Relaxed structures from a DFT study of InMe3 adsorbed on bare NiSi(010), in the setting Pnma, whose b is the shortest axis

They can include metastable forms and reference structures, such as a clean host or a free molecule. Learned potentials proposed many of the starting structures, and made any amorphous part.

A slab (C3H9InNi40Si40), relaxed in r2SCAN+rVV10 with the first 32 atoms held:
93
Lattice="10.1792 0 0 0 11.0949 0 0 0 28" pbc="T T F"
Si 4.181 0.468 5
Si 9.271 0.468 5
Si 1.636 2.305 5
Si 6.726 2.305 5
Ni 5.048 3.819 5
Ni 10.138 3.819 5
Ni 2.503 4.502 5
Ni 7.593 4.502 5
Si 4.181 6.016 5
Si 9.271 6.016 5
Si 1.636 7.853 5
Si 6.726 7.853 5
Ni 5.048 9.367 5
Ni 10.138 9.367 5
Ni 2.503 10.049 5
Ni 7.593 10.049 5
Ni 2.586 1.046 6.674
Ni 7.676 1.046 6.674
Ni 0.041 1.728 6.674
Ni 5.131 1.728 6.674
Si 3.453 3.242 6.674
Si 8.543 3.242 6.674
Si 0.908 5.079 6.674
Si 5.998 5.079 6.674
Ni 2.586 6.593 6.674
Ni 7.676 6.593 6.674
Ni 0.041 7.276 6.674
Ni 5.131 7.276 6.674
Si 3.453 8.79 6.674
Si 8.543 8.79 6.674
Si 0.908 10.627 6.674
Si 5.998 10.627 6.674
Si 4.183 5.848 8.192
Si 9.273 5.852 8.19
Si 1.62 8.024 8.198
Si 6.729 8.02 8.199
Ni 7.56 4.415 8.335
Si 4.181 0.563 8.422
Si 9.251 0.571 8.412
Si 1.621 2.206 8.418
Si 6.709 2.222 8.397
Ni 5.024 3.725 8.372
Ni 10.12 3.726 8.375
Ni 2.473 4.401 8.359
Ni 5.027 9.47 8.384
Ni 10.089 9.478 8.396
Ni 2.489 10.146 8.373
Ni 7.571 10.144 8.362
Ni 2.585 6.61 9.617
Ni 7.676 6.607 9.622
Ni 5.13 7.248 9.63
Ni 0.015 7.261 9.632
Si 5.983 5.143 9.916
Si 0.881 5.166 9.911
Si 3.427 8.7 9.911
Si 8.444 8.727 9.988
Ni 2.546 1.098 10.233
Ni 7.63 1.142 10.201
Ni 5.107 1.667 10.242
Ni 10.161 1.675 10.24
Si 3.496 3.313 10.181
Si 8.564 3.346 10.163
Si 0.97 10.548 10.188
Si 6.156 10.492 10.242
Ni 2.462 4.944 11.518
Ni 7.561 4.969 11.541
Ni 5.017 8.919 11.508
Ni 10.112 8.896 11.524
Si 9.142 11.036 11.48
Si 4.144 0.006 11.56
Si 1.585 2.753 11.622
Si 6.683 2.776 11.643
Ni 4.977 4.196 11.616
Ni 10.069 4.18 11.6
Si 4.261 6.41 11.597
Si 9.394 6.4 11.599
Si 1.759 7.446 11.585
Si 6.756 7.372 11.554
Ni 2.448 9.672 11.62
Ni 7.539 9.553 11.956
H 6.489 0.073 13.463
C 6.968 10.239 13.792
In 8.961 8.507 13.966
H 6.207 9.605 14.25
H 0.345 10.717 14.45
H 1.337 9.261 14.649
H 7.671 10.554 14.577
H 6.848 6.91 14.67
H 8.353 6.001 14.895
C 0.366 9.709 14.866
C 7.872 6.968 15.04
H 0.225 9.754 15.948
H 7.863 7.208 16.105

A slab (C3H9InNi40Si40), relaxed in r2SCAN+rVV10 with the first 32 atoms held:
93
Lattice="10.1792 0 0 0 11.0949 0 0 0 28" pbc="T T F"
Si 4.181 0.468 5
Si 9.271 0.468 5
Si 1.636 2.305 5
Si 6.726 2.305 5
Ni 5.048 3.819 5
Ni 10.138 3.819 5
Ni 2.503 4.502 5
Ni 7.593 4.502 5
Si 4.181 6.016 5
Si 9.271 6.016 5
Si 1.636 7.853 5
Si 6.726 7.853 5
Ni 5.048 9.367 5
Ni 10.138 9.367 5
Ni 2.503 10.049 5
Ni 7.593 10.049 5
Ni 2.586 1.046 6.674
Ni 7.676 1.046 6.674
Ni 0.041 1.728 6.674
Ni 5.131 1.728 6.674
Si 3.453 3.242 6.674
Si 8.543 3.242 6.674
Si 0.908 5.079 6.674
Si 5.998 5.079 6.674
Ni 2.586 6.593 6.674
Ni 7.676 6.593 6.674
Ni 0.041 7.276 6.674
Ni 5.131 7.276 6.674
Si 3.453 8.79 6.674
Si 8.543 8.79 6.674
Si 0.908 10.627 6.674
Si 5.998 10.627 6.674
Si 4.169 5.844 8.198
Si 9.269 5.846 8.195
Si 1.637 8.021 8.185
Si 6.726 8.017 8.197
Ni 10.102 9.455 8.331
Si 9.252 0.549 8.395
Si 4.168 0.566 8.416
Si 1.616 2.198 8.405
Si 6.729 2.207 8.423
Ni 5.038 3.722 8.369
Ni 10.115 3.724 8.372
Ni 2.455 4.387 8.408
Ni 7.572 4.394 8.389
Ni 5.018 9.467 8.363
Ni 2.486 10.145 8.374
Ni 7.567 10.142 8.372
Ni 2.555 6.608 9.616
Ni 7.679 6.622 9.635
Ni 0.032 7.268 9.608
Ni 5.128 7.256 9.628
Si 5.972 5.169 9.917
Si 3.424 8.702 9.908
Si 8.527 8.731 9.921
Si 0.79 5.158 9.999
Ni 2.53 1.095 10.235
Ni 7.652 1.111 10.249
Ni 10.172 1.619 10.198
Ni 5.098 1.667 10.23
Si 3.534 3.308 10.179
Si 0.928 10.516 10.163
Si 6.051 10.549 10.188
Si 8.711 3.378 10.257
Si 1.487 2.854 11.419
Ni 2.498 4.965 11.479
Ni 7.569 4.961 11.512
Ni 5.006 8.921 11.522
Si 4.13 0.015 11.615
Si 6.679 2.782 11.556
Ni 4.985 4.214 11.634
Si 4.28 6.439 11.606
Si 9.32 6.52 11.577
Si 1.765 7.47 11.579
Si 6.801 7.451 11.599
Ni 10.109 8.893 11.55
Ni 2.434 9.688 11.599
Ni 7.527 9.665 11.63
Si 9.231 11.092 11.652
Ni 10.077 4.333 11.985
H 8.889 2.758 13.489
C 9.386 3.686 13.795
In 1.762 4.317 13.963
H 8.636 4.404 14.129
H 1.94 1.551 14.22
H 3.569 2.248 14.197
C 2.558 2.373 14.586
H 9.941 3.395 14.704
H 0.787 6.698 14.832
H 2.553 6.703 15.013
C 1.648 6.115 15.158
H 2.587 2.334 15.676
H 1.546 5.856 16.212

A slab (C3H9InNi40Si40), relaxed in r2SCAN+rVV10 with the first 32 atoms held:
93
Lattice="10.1792 0 0 0 11.0949 0 0 0 28" pbc="T T F"
Si 4.181 0.468 5
Si 9.271 0.468 5
Si 1.636 2.305 5
Si 6.726 2.305 5
Ni 5.048 3.819 5
Ni 10.138 3.819 5
Ni 2.503 4.502 5
Ni 7.593 4.502 5
Si 4.181 6.016 5
Si 9.271 6.016 5
Si 1.636 7.853 5
Si 6.726 7.853 5
Ni 5.048 9.367 5
Ni 10.138 9.367 5
Ni 2.503 10.049 5
Ni 7.593 10.049 5
Ni 2.586 1.046 6.674
Ni 7.676 1.046 6.674
Ni 0.041 1.728 6.674
Ni 5.131 1.728 6.674
Si 3.453 3.242 6.674
Si 8.543 3.242 6.674
Si 0.908 5.079 6.674
Si 5.998 5.079 6.674
Ni 2.586 6.593 6.674
Ni 7.676 6.593 6.674
Ni 0.041 7.276 6.674
Ni 5.131 7.276 6.674
Si 3.453 8.79 6.674
Si 8.543 8.79 6.674
Si 0.908 10.627 6.674
Si 5.998 10.627 6.674
Si 4.168 5.844 8.199
Si 9.269 5.846 8.195
Si 1.637 8.02 8.186
Si 6.726 8.017 8.197
Ni 10.102 9.454 8.331
Si 9.252 0.549 8.394
Si 4.168 0.566 8.415
Si 1.616 2.198 8.405
Si 6.73 2.207 8.423
Ni 5.038 3.722 8.37
Ni 10.115 3.724 8.373
Ni 2.455 4.387 8.408
Ni 7.572 4.394 8.39
Ni 5.019 9.467 8.363
Ni 2.486 10.145 8.374
Ni 7.567 10.142 8.371
Ni 2.555 6.608 9.619
Ni 7.679 6.623 9.636
Ni 0.032 7.268 9.609
Ni 5.128 7.255 9.628
Si 5.973 5.169 9.916
Si 3.423 8.701 9.908
Si 8.527 8.731 9.921
Si 0.79 5.158 10
Ni 2.53 1.095 10.233
Ni 7.651 1.111 10.25
Ni 10.172 1.618 10.198
Ni 5.098 1.666 10.23
Si 3.534 3.307 10.179
Si 0.928 10.515 10.162
Si 6.053 10.548 10.188
Si 8.712 3.378 10.258
Si 1.486 2.852 11.418
Ni 2.498 4.962 11.479
Ni 7.569 4.961 11.512
Ni 5.006 8.921 11.521
Si 4.13 0.015 11.612
Si 6.679 2.782 11.556
Ni 4.984 4.213 11.633
Si 4.28 6.439 11.605
Si 9.321 6.521 11.578
Si 1.765 7.469 11.583
Si 6.801 7.451 11.599
Ni 10.109 8.894 11.551
Ni 2.434 9.688 11.6
Ni 7.527 9.665 11.631
Si 9.231 11.092 11.653
Ni 10.076 4.334 11.987
H 8.888 2.761 13.5
C 9.382 3.693 13.797
In 1.778 4.259 13.953
H 8.63 4.414 14.12
H 1.871 1.481 14.177
H 3.522 2.129 14.162
C 2.513 2.281 14.55
H 9.933 3.416 14.713
H 0.884 6.654 14.865
H 2.651 6.6 15.037
C 1.727 6.039 15.177
H 2.539 2.231 15.64
H 1.622 5.766 16.227

A slab (C3H9InNi40Si40), relaxed in r2SCAN+rVV10 with the first 32 atoms held:
93
Lattice="10.1792 0 0 0 11.0949 0 0 0 28" pbc="T T F"
Si 4.181 0.468 5
Si 9.271 0.468 5
Si 1.636 2.305 5
Si 6.726 2.305 5
Ni 5.048 3.819 5
Ni 10.138 3.819 5
Ni 2.503 4.502 5
Ni 7.593 4.502 5
Si 4.181 6.016 5
Si 9.271 6.016 5
Si 1.636 7.853 5
Si 6.726 7.853 5
Ni 5.048 9.367 5
Ni 10.138 9.367 5
Ni 2.503 10.049 5
Ni 7.593 10.049 5
Ni 2.586 1.046 6.674
Ni 7.676 1.046 6.674
Ni 0.041 1.728 6.674
Ni 5.131 1.728 6.674
Si 3.453 3.242 6.674
Si 8.543 3.242 6.674
Si 0.908 5.079 6.674
Si 5.998 5.079 6.674
Ni 2.586 6.593 6.674
Ni 7.676 6.593 6.674
Ni 0.041 7.276 6.674
Ni 5.131 7.276 6.674
Si 3.453 8.79 6.674
Si 8.543 8.79 6.674
Si 0.908 10.627 6.674
Si 5.998 10.627 6.674
Si 4.183 5.848 8.192
Si 9.273 5.852 8.19
Si 1.621 8.024 8.198
Si 6.729 8.02 8.199
Ni 7.56 4.415 8.335
Si 4.181 0.564 8.422
Si 9.251 0.572 8.412
Si 1.621 2.207 8.418
Si 6.709 2.222 8.397
Ni 5.024 3.725 8.373
Ni 10.12 3.726 8.375
Ni 2.473 4.401 8.359
Ni 5.027 9.471 8.384
Ni 10.089 9.478 8.396
Ni 2.489 10.146 8.373
Ni 7.571 10.144 8.362
Ni 2.585 6.61 9.618
Ni 7.676 6.607 9.622
Ni 5.131 7.249 9.63
Ni 0.015 7.261 9.631
Si 5.983 5.143 9.917
Si 0.881 5.166 9.911
Si 3.427 8.701 9.912
Si 8.444 8.727 9.988
Ni 2.546 1.099 10.233
Ni 7.63 1.142 10.2
Ni 5.107 1.668 10.242
Ni 10.161 1.675 10.241
Si 3.495 3.314 10.181
Si 8.564 3.346 10.163
Si 0.97 10.549 10.187
Si 6.155 10.494 10.241
Ni 2.462 4.945 11.518
Ni 7.561 4.97 11.542
Ni 5.017 8.92 11.508
Ni 10.112 8.896 11.524
Si 9.142 11.036 11.478
Si 4.143 0.006 11.56
Si 1.585 2.754 11.623
Si 6.684 2.777 11.643
Ni 4.977 4.196 11.617
Ni 10.069 4.181 11.6
Si 4.261 6.41 11.597
Si 9.394 6.401 11.598
Si 1.758 7.447 11.586
Si 6.757 7.373 11.556
Ni 2.448 9.672 11.62
Ni 7.538 9.556 11.955
H 6.486 0.081 13.457
C 6.965 10.248 13.788
In 8.966 8.527 13.969
H 6.204 9.615 14.246
H 0.333 10.753 14.437
H 7.666 10.566 14.574
H 6.846 6.963 14.712
H 1.335 9.306 14.652
H 8.334 6.01 14.854
C 0.361 9.749 14.863
C 7.884 6.985 15.045
H 0.217 9.803 15.944
H 7.922 7.195 16.115

A slab (C3H9InNi40Si40), relaxed in r2SCAN+rVV10 with the first 32 atoms held:
93
Lattice="10.1792 0 0 0 11.0949 0 0 0 28" pbc="T T F"
Si 4.181 0.468 5
Si 9.271 0.468 5
Si 1.636 2.305 5
Si 6.726 2.305 5
Ni 5.048 3.819 5
Ni 10.138 3.819 5
Ni 2.503 4.502 5
Ni 7.593 4.502 5
Si 4.181 6.016 5
Si 9.271 6.016 5
Si 1.636 7.853 5
Si 6.726 7.853 5
Ni 5.048 9.367 5
Ni 10.138 9.367 5
Ni 2.503 10.049 5
Ni 7.593 10.049 5
Ni 2.586 1.046 6.674
Ni 7.676 1.046 6.674
Ni 0.041 1.728 6.674
Ni 5.131 1.728 6.674
Si 3.453 3.242 6.674
Si 8.543 3.242 6.674
Si 0.908 5.079 6.674
Si 5.998 5.079 6.674
Ni 2.586 6.593 6.674
Ni 7.676 6.593 6.674
Ni 0.041 7.276 6.674
Ni 5.131 7.276 6.674
Si 3.453 8.79 6.674
Si 8.543 8.79 6.674
Si 0.908 10.627 6.674
Si 5.998 10.627 6.674
Si 4.166 5.829 8.183
Si 9.278 5.847 8.191
Si 1.627 8.03 8.188
Si 6.727 8.03 8.186
Ni 7.561 4.406 8.349
Si 4.161 0.566 8.41
Si 9.261 0.581 8.426
Si 1.628 2.192 8.435
Si 6.715 2.215 8.415
Ni 5.018 3.714 8.39
Ni 10.125 3.719 8.365
Ni 2.462 4.382 8.375
Ni 5.01 9.473 8.359
Ni 10.104 9.488 8.378
Ni 2.471 10.157 8.406
Ni 7.582 10.15 8.37
Ni 2.574 6.606 9.612
Ni 7.681 6.612 9.606
Ni 5.123 7.25 9.578
Ni 0.052 7.256 9.627
Si 0.876 5.154 9.917
Si 5.969 5.173 9.894
Si 3.422 8.7 9.894
Si 8.537 8.704 9.899
Si 6.007 10.594 10.145
Ni 2.569 1.084 10.242
Ni 7.644 1.107 10.225
Ni 0.022 1.699 10.23
Ni 5.08 1.691 10.198
Si 3.406 3.269 10.213
Si 8.633 3.335 10.165
Si 0.879 10.604 10.223
Si 6.678 2.799 11.513
Ni 2.452 4.946 11.519
Ni 7.572 4.958 11.484
Si 4.255 6.418 11.546
Ni 5.029 8.9 11.452
Ni 10.098 8.962 11.512
Ni 7.496 9.668 11.539
Ni 4.954 4.181 11.557
Ni 10.063 4.241 11.636
Si 9.361 6.462 11.609
Si 6.806 7.431 11.572
Si 1.759 7.547 11.553
Ni 2.484 9.781 11.588
Si 4.307 0.023 11.813
Si 9.136 0.122 11.763
Si 1.563 2.752 11.809
In 1.945 0.669 13.283
H 6.008 0.858 13.394
C 4.934 0.681 13.498
C 9.076 0.702 13.585
H 9.238 1.777 13.697
H 4.5 1.636 13.814
H 8.057 0.479 13.918
H 9.726 0.154 14.269
H 4.785 11.028 14.279
H 1.411 9.972 15.257
C 1.874 10.957 15.299
H 2.891 10.864 15.675
H 1.3 0.526 15.944

A slab (C3H9InNi40Si40), relaxed in r2SCAN+rVV10 with the first 32 atoms held:
93
Lattice="10.1792 0 0 0 11.0949 0 0 0 28" pbc="T T F"
Si 4.181 0.468 5
Si 9.271 0.468 5
Si 1.636 2.305 5
Si 6.726 2.305 5
Ni 5.048 3.819 5
Ni 10.138 3.819 5
Ni 2.503 4.502 5
Ni 7.593 4.502 5
Si 4.181 6.016 5
Si 9.271 6.016 5
Si 1.636 7.853 5
Si 6.726 7.853 5
Ni 5.048 9.367 5
Ni 10.138 9.367 5
Ni 2.503 10.049 5
Ni 7.593 10.049 5
Ni 2.586 1.046 6.674
Ni 7.676 1.046 6.674
Ni 0.041 1.728 6.674
Ni 5.131 1.728 6.674
Si 3.453 3.242 6.674
Si 8.543 3.242 6.674
Si 0.908 5.079 6.674
Si 5.998 5.079 6.674
Ni 2.586 6.593 6.674
Ni 7.676 6.593 6.674
Ni 0.041 7.276 6.674
Ni 5.131 7.276 6.674
Si 3.453 8.79 6.674
Si 8.543 8.79 6.674
Si 0.908 10.627 6.674
Si 5.998 10.627 6.674
Si 4.182 5.915 8.244
Ni 5.04 3.759 8.347
Ni 2.484 4.453 8.334
Ni 7.575 4.452 8.342
Si 9.262 5.935 8.271
Si 1.62 7.935 8.265
Si 6.73 7.92 8.274
Si 4.17 0.519 8.379
Si 9.248 0.529 8.383
Si 6.729 2.236 8.407
Si 1.637 2.252 8.394
Ni 10.127 3.773 8.36
Ni 5.034 9.421 8.357
Ni 10.118 9.428 8.397
Ni 2.485 10.109 8.357
Ni 7.578 10.095 8.369
Ni 2.595 6.592 9.796
Ni 0.054 7.231 9.848
Ni 5.117 7.252 9.788
Si 5.975 5.121 9.946
Ni 7.681 6.586 9.879
Si 3.436 8.734 9.912
Si 8.512 8.695 9.928
Si 0.897 5.123 9.963
Ni 0.025 1.732 10.114
Ni 5.111 1.708 10.117
Si 3.48 3.287 10.079
Si 8.547 3.255 10.075
Si 5.985 10.641 10.117
Si 0.894 10.71 10.095
Ni 2.597 1.101 10.182
Ni 7.681 1.05 10.201
Ni 10.129 9.188 11.417
Ni 10.079 3.979 11.544
Ni 2.482 4.726 11.53
Ni 7.528 4.65 11.519
Ni 4.983 9.191 11.453
Ni 2.457 9.906 11.481
Si 6.696 2.549 11.616
Si 1.637 2.605 11.612
Ni 5.001 3.996 11.562
Si 4.26 6.171 11.627
Si 6.614 7.637 11.63
Si 1.746 7.75 11.575
Ni 7.557 9.815 11.555
Si 9.284 6.106 11.657
Si 4.164 0.278 11.772
Si 9.265 0.251 11.779
In 8.754 8.113 13.377
C 9.548 0.894 13.536
C 4.438 0.855 13.553
H 9.232 1.935 13.635
H 4.117 1.89 13.694
H 0.428 0.827 13.802
H 5.493 0.777 13.826
H 3.864 0.209 14.223
H 8.98 0.285 14.245
C 8.722 8.478 15.506
H 7.859 9.098 15.749
H 9.637 8.995 15.792
H 8.653 7.531 16.038

The free adsorbate (C3H9In), relaxed in r2SCAN+rVV10:
13
C3H9In
In 0.012 0.007 0.001
C 0.589 2.055 0.425
H 0.035 2.428 1.288
H 0.336 2.692 -0.425
H 1.656 2.146 0.624
C 1.495 -1.574 -0.069
H 1.598 -2.012 0.927
H 2.47 -1.192 -0.368
H 1.195 -2.369 -0.752
C -2.073 -0.473 -0.356
H -2.733 0.348 -0.081
H -2.362 -1.365 0.203
H -2.219 -0.691 -1.417

A slab (C3H9InNi40Si40), relaxed in rev-vdW-DF2 with the first 32 atoms held:
93
Lattice="10.2708 0 0 0 11.1947 0 0 0 28.252" pbc="T T F"
Si 4.219 0.472 5.045
Si 9.354 0.472 5.045
Si 1.651 2.326 5.045
Si 6.787 2.326 5.045
Ni 5.093 3.853 5.045
Ni 10.229 3.853 5.045
Ni 2.526 4.543 5.045
Ni 7.661 4.543 5.045
Si 4.219 6.07 5.045
Si 9.354 6.07 5.045
Si 1.651 7.924 5.045
Si 6.787 7.924 5.045
Ni 5.093 9.451 5.045
Ni 10.229 9.451 5.045
Ni 2.526 10.139 5.045
Ni 7.661 10.139 5.045
Ni 2.609 1.055 6.734
Ni 7.745 1.055 6.734
Ni 0.041 1.744 6.734
Ni 5.177 1.744 6.734
Si 3.484 3.271 6.734
Si 8.62 3.271 6.734
Si 0.916 5.125 6.734
Si 6.052 5.125 6.734
Ni 2.609 6.652 6.734
Ni 7.745 6.652 6.734
Ni 0.041 7.341 6.734
Ni 5.177 7.341 6.734
Si 3.484 8.869 6.734
Si 8.62 8.869 6.734
Si 0.916 10.723 6.734
Si 6.052 10.723 6.734
Si 4.191 5.922 8.286
Si 9.349 5.926 8.289
Si 1.645 8.062 8.283
Si 6.778 8.072 8.279
Ni 5.075 3.769 8.436
Ni 10.204 3.773 8.426
Ni 7.642 4.447 8.447
Ni 5.062 9.546 8.427
Ni 10.199 9.534 8.407
Ni 2.505 10.219 8.442
Ni 7.636 10.224 8.439
Si 4.186 0.567 8.486
Si 9.323 0.557 8.471
Si 1.616 2.231 8.482
Si 6.772 2.238 8.491
Ni 2.476 4.442 8.454
Ni 5.176 7.319 9.743
Ni 2.586 6.669 9.772
Ni 7.74 6.683 9.755
Ni 0.045 7.32 9.755
Si 6.037 5.2 9.993
Si 3.469 8.791 10
Si 8.615 8.812 9.998
Si 0.841 5.166 10.076
Si 3.534 3.346 10.246
Si 0.934 10.63 10.234
Si 6.086 10.66 10.247
Ni 2.55 1.104 10.31
Ni 7.719 1.111 10.31
Ni 5.131 1.697 10.301
Ni 10.269 1.666 10.277
Si 8.757 3.394 10.304
Si 1.555 2.789 11.641
Ni 7.623 4.942 11.612
Ni 2.504 4.959 11.642
Ni 10.191 9.034 11.641
Ni 5.055 9.056 11.622
Si 4.172 0.068 11.738
Si 6.745 2.74 11.687
Ni 5.042 4.187 11.695
Si 4.351 6.419 11.708
Si 9.389 6.477 11.668
Si 1.767 7.597 11.727
Si 6.875 7.587 11.722
Ni 2.463 9.82 11.684
Ni 7.595 9.806 11.693
Si 9.313 0.045 11.752
Ni 10.179 4.276 12.029
H 9.107 2.578 13.503
C 9.605 3.504 13.839
In 1.24 5.498 14.044
H 8.855 4.134 14.34
H 0.086 3.186 14.585
H 2.908 3.372 14.641
H 9.193 6.771 14.824
H 3.812 4.9 14.868
H 0.272 7.943 14.876
C 2.855 4.391 15.045
C 10.239 6.917 15.121
H 2.644 4.364 16.123
H 0.078 6.745 16.201

A slab (C3H9InNi40Si40), relaxed in vdW-DF2 with the first 32 atoms held:
93
Lattice="10.5823 0 0 0 11.5342 0 0 0 29.1088" pbc="T T F"
Si 4.347 0.486 5.198
Si 9.638 0.486 5.198
Si 1.701 2.396 5.198
Si 6.992 2.396 5.198
Ni 5.248 3.97 5.198
Ni 10.54 3.97 5.198
Ni 2.602 4.68 5.198
Ni 7.894 4.68 5.198
Si 4.347 6.254 5.198
Si 9.638 6.254 5.198
Si 1.701 8.164 5.198
Si 6.992 8.164 5.198
Ni 5.248 9.738 5.198
Ni 10.54 9.738 5.198
Ni 2.602 10.447 5.198
Ni 7.894 10.447 5.198
Ni 2.688 1.087 6.938
Ni 7.98 1.087 6.938
Ni 0.043 1.796 6.938
Ni 5.334 1.796 6.938
Si 3.59 3.37 6.938
Si 8.881 3.37 6.938
Si 0.944 5.28 6.938
Si 6.236 5.28 6.938
Ni 2.688 6.854 6.938
Ni 7.98 6.854 6.938
Ni 0.043 7.564 6.938
Ni 5.334 7.564 6.938
Si 3.59 9.138 6.938
Si 8.881 9.138 6.938
Si 0.944 11.048 6.938
Si 6.236 11.048 6.938
Si 4.309 0.476 8.647
Si 9.596 0.477 8.645
Si 1.651 2.412 8.639
Ni 5.257 3.987 8.65
Si 4.305 6.218 8.633
Si 9.608 6.217 8.634
Si 1.666 8.192 8.631
Si 6.951 8.197 8.628
Si 6.976 2.416 8.655
Ni 10.536 3.996 8.67
Ni 2.59 4.637 8.692
Ni 7.905 4.64 8.685
Ni 5.25 9.776 8.669
Ni 10.542 9.775 8.656
Ni 2.608 10.421 8.661
Ni 7.893 10.426 8.662
Ni 2.638 6.895 10.34
Ni 7.935 6.905 10.333
Ni 0.007 7.52 10.333
Ni 2.645 1.148 10.385
Ni 7.966 1.164 10.418
Ni 0.008 1.735 10.406
Ni 5.306 1.749 10.388
Si 3.643 3.343 10.397
Si 6.25 5.324 10.374
Ni 5.298 7.506 10.356
Si 3.611 9.08 10.378
Si 8.892 9.091 10.372
Si 0.966 11.073 10.398
Si 6.271 11.1 10.411
Si 9.013 3.39 10.482
Si 0.899 5.296 10.47
Si 1.644 2.618 11.929
Ni 5.23 4.026 11.932
Ni 2.606 4.719 11.922
Ni 7.878 4.705 11.906
Ni 5.23 9.74 11.907
Ni 10.512 9.72 11.91
Ni 2.591 10.418 11.906
Ni 7.862 10.379 11.927
Si 6.954 2.551 12.038
Si 9.581 6.243 12.035
Si 1.702 8.283 12.015
Si 9.612 0.304 12.052
Si 4.337 0.354 12.059
Si 4.359 6.177 12.078
Si 6.97 8.235 12.077
Ni 10.564 4.156 12.437
H 9.241 2.577 13.976
C 9.883 3.412 14.27
In 1.764 4.982 14.54
H 9.273 4.152 14.79
H 0.038 3 14.968
H 2.752 2.433 15.118
H 10.512 7.019 15.104
H 4.055 3.625 15.349
H 1.578 7.636 15.39
C 3.006 3.404 15.544
C 0.902 6.794 15.537
H 2.815 3.408 16.618
H 0.806 6.575 16.601

A slab (C3H9InNi40Si40), relaxed in rev-vdW-DF2 with the first 32 atoms held:
93
Lattice="10.2708 0 0 0 11.1947 0 0 0 28.252" pbc="T T F"
Si 4.219 0.472 5.045
Si 9.354 0.472 5.045
Si 1.651 2.326 5.045
Si 6.787 2.326 5.045
Ni 5.093 3.853 5.045
Ni 10.229 3.853 5.045
Ni 2.526 4.543 5.045
Ni 7.661 4.543 5.045
Si 4.219 6.07 5.045
Si 9.354 6.07 5.045
Si 1.651 7.924 5.045
Si 6.787 7.924 5.045
Ni 5.093 9.451 5.045
Ni 10.229 9.451 5.045
Ni 2.526 10.139 5.045
Ni 7.661 10.139 5.045
Ni 2.609 1.055 6.734
Ni 7.745 1.055 6.734
Ni 0.041 1.744 6.734
Ni 5.177 1.744 6.734
Si 3.484 3.271 6.734
Si 8.62 3.271 6.734
Si 0.916 5.125 6.734
Si 6.052 5.125 6.734
Ni 2.609 6.652 6.734
Ni 7.745 6.652 6.734
Ni 0.041 7.341 6.734
Ni 5.177 7.341 6.734
Si 3.484 8.869 6.734
Si 8.62 8.869 6.734
Si 0.916 10.723 6.734
Si 6.052 10.723 6.734
Si 4.204 5.992 8.334
Si 4.194 0.518 8.444
Si 9.318 0.525 8.444
Ni 5.082 3.804 8.413
Ni 10.216 3.819 8.432
Ni 2.506 4.501 8.406
Ni 7.641 4.496 8.412
Si 9.333 6.005 8.354
Si 1.625 7.986 8.353
Si 6.772 7.973 8.358
Ni 5.078 9.5 8.43
Ni 2.507 10.188 8.423
Ni 7.643 10.175 8.433
Si 1.64 2.281 8.459
Si 6.775 2.262 8.472
Ni 10.207 9.505 8.462
Ni 2.613 6.658 9.931
Ni 5.157 7.311 9.917
Si 6.036 5.155 10.034
Ni 7.74 6.647 9.986
Ni 0.047 7.296 9.959
Si 3.475 8.82 10.007
Si 8.592 8.779 10.017
Si 3.518 3.308 10.15
Si 8.624 3.277 10.143
Si 0.914 5.167 10.055
Ni 2.623 1.11 10.242
Ni 0.023 1.742 10.176
Ni 5.158 1.717 10.185
Si 6.055 10.737 10.188
Si 0.912 10.805 10.154
Ni 7.754 1.059 10.264
Ni 10.211 9.315 11.514
Ni 10.168 3.993 11.629
Ni 7.592 4.645 11.614
Ni 2.503 4.711 11.628
Ni 5.031 9.317 11.554
Ni 7.633 9.931 11.65
Ni 2.479 10.024 11.573
Si 6.752 2.527 11.724
Si 1.639 2.588 11.705
Ni 5.054 4 11.654
Si 4.279 6.171 11.74
Si 6.678 7.76 11.736
Si 1.728 7.873 11.69
Si 9.335 6.126 11.758
Si 4.196 0.307 11.863
Si 9.344 0.285 11.864
In 8.861 8.169 13.484
C 9.617 0.939 13.631
C 4.451 0.899 13.654
H 9.293 1.987 13.723
H 4.114 1.939 13.788
H 5.513 0.835 13.937
H 0.413 0.877 13.904
H 3.874 0.243 14.325
H 9.043 0.324 14.341
C 8.888 8.576 15.626
H 9.804 9.131 15.863
H 8.007 9.178 15.881
H 8.868 7.629 16.179
